Relaxed structures: Fd-3m MgCu2(100) on R-3m Bi2Se3(0001)

3 cells of MgCu2(100) on 5 of Bi2Se3(0001), with [001] along [10-10]; the film is strained by +3.5% and −0.4% in the plane and −1.3% along its normal. The learned potential PET-MAD placed the film on the substrate, for up to three pairs of terminations. DFT then relaxed up to 6 Å on each side of the interface, with the rest of the substrate held and the rest of the film rigid, and the same atoms of each slab alone.

The interface (30 Bi, 42 Cu, 21 Mg and 45 Se atoms), relaxed in r2SCAN+rVV10:
138
Lattice="0 7.1838 0 -10.3689 -3.5919 0 0 0 53.76" pbc="T T F"
Se -10.361 -3.585 7.354
Se -8.287 0.007 7.354
Se -4.139 0.007 7.354
Se -6.213 3.599 7.354
Se -2.066 3.599 7.354
Bi -8.289 -2.388 8.893
Bi -10.363 1.204 8.893
Bi -6.215 1.204 8.893
Bi -2.067 1.204 8.893
Bi -4.141 4.795 8.893
Se -10.364 -1.194 10.829
Se -6.216 -1.194 10.829
Se -8.29 2.398 10.829
Se -4.143 2.398 10.829
Se -2.069 5.99 10.829
Bi -8.295 0 12.748
Bi -4.148 0 12.748
Bi 0 0 12.748
Bi -6.221 3.592 12.748
Bi -2.074 3.592 12.748
Se -8.295 -2.395 14.307
Se -6.221 1.197 14.307
Se -2.074 1.197 14.307
Se -4.148 4.789 14.307
Se 0 4.789 14.307
Se -6.221 -1.197 17.054
Se -8.295 2.395 17.054
Se -4.148 2.395 17.054
Se 0 2.395 17.054
Se -2.074 5.986 17.054
Bi -8.295 0 18.613
Bi -4.148 0 18.613
Bi 0 0 18.613
Bi -6.221 3.592 18.613
Bi -2.074 3.592 18.613
Se -8.295 -2.395 20.548
Se -6.221 1.197 20.548
Se -2.074 1.197 20.548
Se -4.148 4.789 20.548
Se 0 4.789 20.548
Bi -6.221 -1.197 22.483
Bi -8.295 2.395 22.483
Bi -4.148 2.395 22.483
Bi 0 2.395 22.483
Bi -2.074 5.986 22.483
Se -8.295 0 24.042
Se -4.148 0 24.042
Se 0 0 24.042
Se -6.221 3.592 24.042
Se -2.074 3.592 24.042
Se -8.295 -2.395 26.789
Se -6.221 1.197 26.789
Se -2.074 1.197 26.789
Se -4.148 4.789 26.789
Se 0 4.789 26.789
Bi -6.221 -1.197 28.348
Bi -8.295 2.395 28.348
Bi -4.148 2.395 28.348
Bi 0 2.395 28.348
Bi -2.074 5.986 28.348
Se -0.029 7.173 30.115
Se -6.173 3.536 30.234
Se -2.108 3.625 30.209
Se -8.279 -0.05 30.4
Se -4.162 0.074 30.445
Bi -6.107 1.299 31.958
Bi -8.541 -2.317 32.107
Bi -1.19 1.381 32.34
Bi -3.413 4.92 32.292
Bi -0.623 5.731 33.451
Se -4.133 2.612 33.842
Se -7.198 -0.734 33.991
Se -7.838 2.963 34.809
Se -4.08 -0.73 35.012
Se -0.734 2.75 35.005
Mg -5.454 4.121 35.435
Mg -8.827 0.499 35.496
Mg -1.797 0.347 35.62
Cu -4.477 1.33 36.307
Cu -1.036 4.927 36.277
Cu -7.946 -2.327 36.39
Cu -6.168 -0.504 36.353
Cu -9.633 3.053 36.408
Cu -2.674 3.056 36.417
Mg -7.005 2.152 37.306
Mg -0.059 2.102 37.428
Mg -3.556 5.659 37.403
Cu -7.899 -0.517 38.042
Cu -4.459 3.066 38.026
Cu -9.674 1.227 38.091
Cu -2.765 1.249 38.115
Cu -6.194 4.858 38.09
Cu -0.982 6.633 38.09
Mg -5.337 0.372 38.919
Mg -8.763 3.927 38.967
Mg -1.859 3.939 38.957
Cu -9.629 -0.541 39.817
Cu -2.737 -0.544 39.803
Cu -7.926 1.258 39.795
Cu -1.023 1.251 39.814
Cu -6.187 3.052 39.796
Cu -4.477 4.836 39.813
Mg -7.054 -1.428 40.633
Mg -3.615 2.159 40.638
Mg -0.149 5.743 40.646
Cu -9.654 -2.336 41.502
Cu -4.47 -0.54 41.502
Cu -6.198 1.256 41.502
Cu -7.926 3.052 41.502
Cu -1.013 3.052 41.502
Cu -2.741 4.848 41.502
Mg -8.791 0.357 42.329
Mg -1.878 0.357 42.329
Mg -5.335 3.949 42.329
Cu -7.928 -2.335 43.196
Cu -6.196 -0.537 43.196
Cu -4.472 1.257 43.196
Cu -9.653 3.055 43.196
Cu -2.74 3.055 43.196
Cu -1.016 4.849 43.196
Mg -7.063 2.154 44.015
Mg -0.151 2.154 44.015
Mg -3.607 5.746 44.015
Cu -7.922 -0.542 44.878
Cu -9.661 1.261 44.879
Cu -2.748 1.261 44.879
Cu -4.466 3.05 44.878
Cu -6.205 4.853 44.879
Cu -1.009 6.642 44.878
Mg -5.335 0.364 45.796
Mg -8.791 3.956 45.796
Mg -1.879 3.956 45.796
Cu -9.704 -0.569 46.445
Cu -2.792 -0.569 46.445
Cu -7.877 1.291 46.446
Cu -0.964 1.291 46.446
Cu -6.248 3.023 46.445
Cu -4.42 4.883 46.446

The strained slab of Fd-3m MgCu2(100) alone (42 Cu and 21 Mg atoms), relaxed in r2SCAN+rVV10:
63
Lattice="0 7.1838 0 -10.3689 -3.5919 0 0 0 24" pbc="T T F"
Mg -8.79 0.367 6.601
Mg -1.871 0.365 6.6
Mg -5.326 3.956 6.601
Cu -7.963 -2.333 7.374
Cu -6.152 -0.525 7.375
Cu -4.505 1.259 7.375
Cu -9.608 3.066 7.375
Cu -2.694 3.066 7.375
Cu -1.05 4.851 7.375
Mg -7.057 2.16 8.217
Mg -0.144 2.161 8.22
Mg -3.601 5.755 8.219
Cu -7.914 -0.528 9.038
Cu -9.656 1.26 9.04
Cu -2.743 1.26 9.039
Cu -4.457 3.064 9.04
Cu -6.2 4.851 9.038
Cu -1.002 6.656 9.04
Mg -5.329 0.366 9.904
Mg -8.784 3.956 9.903
Mg -1.872 3.958 9.903
Cu -9.646 -0.535 10.74
Cu -2.733 -0.534 10.74
Cu -7.924 1.266 10.74
Cu -1.012 1.267 10.74
Cu -6.189 3.057 10.739
Cu -4.469 4.859 10.74
Mg -7.057 -1.431 11.587
Mg -3.6 2.162 11.587
Mg -0.144 5.754 11.588
Cu -9.649 -2.328 12.444
Cu -4.464 -0.532 12.444
Cu -6.192 1.264 12.444
Cu -7.921 3.06 12.444
Cu -1.008 3.06 12.444
Cu -2.736 4.856 12.444
Mg -8.786 0.365 13.27
Mg -1.873 0.365 13.27
Mg -5.329 3.957 13.27
Cu -7.923 -2.327 14.138
Cu -6.191 -0.529 14.137
Cu -4.467 1.265 14.138
Cu -9.647 3.063 14.137
Cu -2.735 3.063 14.137
Cu -1.01 4.857 14.138
Mg -7.058 2.163 14.957
Mg -0.145 2.163 14.957
Mg -3.602 5.754 14.957
Cu -7.917 -0.534 15.819
Cu -9.656 1.27 15.82
Cu -2.743 1.27 15.82
Cu -4.46 3.058 15.819
Cu -6.199 4.862 15.82
Cu -1.004 6.65 15.819
Mg -5.33 0.372 16.738
Mg -8.786 3.964 16.738
Mg -1.874 3.964 16.738
Cu -9.699 -0.56 17.387
Cu -2.786 -0.56 17.387
Cu -7.871 1.299 17.387
Cu -0.959 1.299 17.387
Cu -6.243 3.031 17.387
Cu -4.415 4.891 17.387

The interface (30 Bi, 42 Cu, 21 Mg and 45 Se atoms), relaxed in r2SCAN+rVV10:
138
Lattice="0 7.1838 0 -10.3689 -3.5919 0 0 0 53.76" pbc="T T F"
Se -10.361 -3.585 7.266
Se -8.287 0.007 7.266
Se -4.139 0.007 7.266
Se -6.213 3.599 7.266
Se -2.066 3.599 7.266
Bi -8.289 -2.388 8.805
Bi -10.363 1.204 8.805
Bi -6.215 1.204 8.805
Bi -2.067 1.204 8.805
Bi -4.141 4.795 8.805
Se -10.364 -1.194 10.741
Se -6.216 -1.194 10.741
Se -8.29 2.398 10.741
Se -4.143 2.398 10.741
Se -2.069 5.99 10.741
Bi -8.295 0 12.66
Bi -4.148 0 12.66
Bi 0 0 12.66
Bi -6.221 3.592 12.66
Bi -2.074 3.592 12.66
Se -8.295 -2.395 14.219
Se -6.221 1.197 14.219
Se -2.074 1.197 14.219
Se -4.148 4.789 14.219
Se 0 4.789 14.219
Se -6.221 -1.197 16.966
Se -8.295 2.395 16.966
Se -4.148 2.395 16.966
Se 0 2.395 16.966
Se -2.074 5.986 16.966
Bi -8.295 0 18.525
Bi -4.148 0 18.525
Bi 0 0 18.525
Bi -6.221 3.592 18.525
Bi -2.074 3.592 18.525
Se -8.295 -2.395 20.46
Se -6.221 1.197 20.46
Se -2.074 1.197 20.46
Se -4.148 4.789 20.46
Se 0 4.789 20.46
Bi -6.221 -1.197 22.395
Bi -8.295 2.395 22.395
Bi -4.148 2.395 22.395
Bi 0 2.395 22.395
Bi -2.074 5.986 22.395
Se -8.295 0 23.954
Se -4.148 0 23.954
Se 0 0 23.954
Se -6.221 3.592 23.954
Se -2.074 3.592 23.954
Se -8.295 -2.395 26.701
Se -6.221 1.197 26.701
Se -2.074 1.197 26.701
Se -4.148 4.789 26.701
Se 0 4.789 26.701
Bi -6.221 -1.197 28.26
Bi -8.295 2.395 28.26
Bi -4.148 2.395 28.26
Bi 0 2.395 28.26
Bi -2.074 5.986 28.26
Se -4.104 -0.075 30.246
Se -8.277 0.075 30.208
Se -6.256 3.676 30.186
Se -0.056 7.121 30.289
Se -2.022 3.529 30.374
Bi -8.377 -2.298 31.984
Bi -6.09 1.276 31.974
Bi -0.01 4.788 32.138
Bi -2.149 1.124 32.219
Bi -4.12 4.729 32.196
Se -6.283 -1.112 33.54
Se -8.108 2.552 33.651
Se -0.142 2.343 33.945
Se -2.112 5.823 33.948
Se -4.127 2.244 33.984
Cu -2.179 2.223 35.637
Cu -7.397 3.95 35.632
Cu -0.591 4.106 35.612
Cu -3.953 0.361 35.654
Cu -5.646 -1.373 35.767
Cu -9.098 2.201 35.752
Mg -10 -2.336 36.431
Mg -6.517 1.263 36.437
Mg -3.114 4.89 36.403
Cu -7.45 -1.474 37.34
Cu -9.169 0.372 37.315
Cu -2.214 0.412 37.337
Cu -3.917 2.184 37.324
Cu -5.695 3.961 37.331
Cu -0.484 5.778 37.348
Mg -1.376 3.1 38.136
Mg -4.804 -0.518 38.168
Mg -8.267 3.074 38.18
Cu -9.174 -1.407 39.001
Cu -7.41 0.359 38.979
Cu -0.503 0.374 39.011
Cu -5.678 2.167 38.993
Cu -3.962 3.97 39.002
Cu -2.233 5.773 39.004
Mg -10.008 1.271 39.869
Mg -3.089 1.281 39.862
Mg -6.549 4.872 39.871
Cu -5.688 0.375 40.704
Cu -7.416 2.171 40.704
Cu -0.504 2.171 40.704
Cu -9.145 3.967 40.704
Cu -2.232 3.967 40.704
Cu -3.96 5.763 40.704
Mg -8.281 -0.524 41.536
Mg -4.825 3.068 41.536
Mg -1.369 6.66 41.536
Cu -5.694 -1.422 42.388
Cu -3.956 0.376 42.388
Cu -9.15 2.17 42.388
Cu -2.237 2.17 42.388
Cu -7.412 3.968 42.388
Cu -0.499 3.968 42.388
Mg -10.009 -2.318 43.227
Mg -6.553 1.274 43.227
Mg -3.097 4.866 43.227
Cu -7.425 -1.428 44.092
Cu -9.14 0.378 44.093
Cu -2.228 0.378 44.093
Cu -3.969 2.164 44.092
Cu -5.684 3.97 44.093
Cu -0.512 5.756 44.092
Mg -4.828 -0.525 44.913
Mg -8.284 3.067 44.913
Mg -1.372 3.067 44.913
Cu -9.178 -1.417 45.772
Cu -7.386 0.372 45.769
Cu -0.473 0.372 45.769
Cu -5.721 2.175 45.772
Cu -3.93 3.964 45.769
Cu -2.265 5.766 45.772
Mg -10.014 1.27 46.52
Mg -3.101 1.27 46.52
Mg -6.557 4.862 46.52

The strained slab of Fd-3m MgCu2(100) alone (42 Cu and 21 Mg atoms), relaxed in r2SCAN+rVV10:
63
Lattice="0 7.1838 0 -10.3689 -3.5919 0 0 0 24" pbc="T T F"
Cu -5.636 -1.376 6.607
Cu -4 0.358 6.607
Cu -9.092 2.215 6.607
Cu -2.179 2.215 6.607
Cu -7.457 3.949 6.607
Cu -0.544 3.949 6.607
Mg -10.002 -2.305 7.208
Mg -6.546 1.287 7.208
Mg -3.09 4.879 7.208
Cu -7.416 -1.406 8.178
Cu -9.132 0.387 8.178
Cu -2.219 0.387 8.178
Cu -3.96 2.186 8.178
Cu -5.676 3.978 8.178
Cu -0.503 5.778 8.178
Mg -4.818 -0.51 9.041
Mg -8.275 3.082 9.041
Mg -1.362 3.082 9.041
Cu -9.145 -1.406 9.858
Cu -7.404 0.387 9.858
Cu -0.491 0.387 9.858
Cu -5.688 2.185 9.858
Cu -3.948 3.979 9.858
Cu -2.232 5.777 9.858
Mg -10.002 1.285 10.715
Mg -3.09 1.285 10.715
Mg -6.546 4.877 10.715
Cu -5.681 0.388 11.567
Cu -7.41 2.184 11.567
Cu -0.497 2.184 11.567
Cu -9.138 3.98 11.567
Cu -2.225 3.98 11.567
Cu -3.953 5.776 11.567
Mg -8.274 -0.511 12.399
Mg -4.818 3.081 12.399
Mg -1.362 6.673 12.399
Cu -5.687 -1.409 13.252
Cu -3.949 0.389 13.252
Cu -9.143 2.183 13.252
Cu -2.231 2.183 13.252
Cu -7.405 3.981 13.252
Cu -0.493 3.981 13.252
Mg -10.003 -2.305 14.091
Mg -6.546 1.287 14.091
Mg -3.09 4.879 14.091
Cu -7.418 -1.415 14.956
Cu -9.134 0.391 14.957
Cu -2.221 0.391 14.957
Cu -3.962 2.177 14.956
Cu -5.677 3.983 14.957
Cu -0.505 5.769 14.956
Mg -4.821 -0.512 15.777
Mg -8.277 3.08 15.777
Mg -1.365 3.08 15.777
Cu -9.171 -1.404 16.636
Cu -7.379 0.385 16.632
Cu -0.467 0.385 16.632
Cu -5.714 2.187 16.636
Cu -3.923 3.977 16.632
Cu -2.258 5.779 16.636
Mg -10.007 1.283 17.384
Mg -3.094 1.283 17.384
Mg -6.551 4.875 17.384
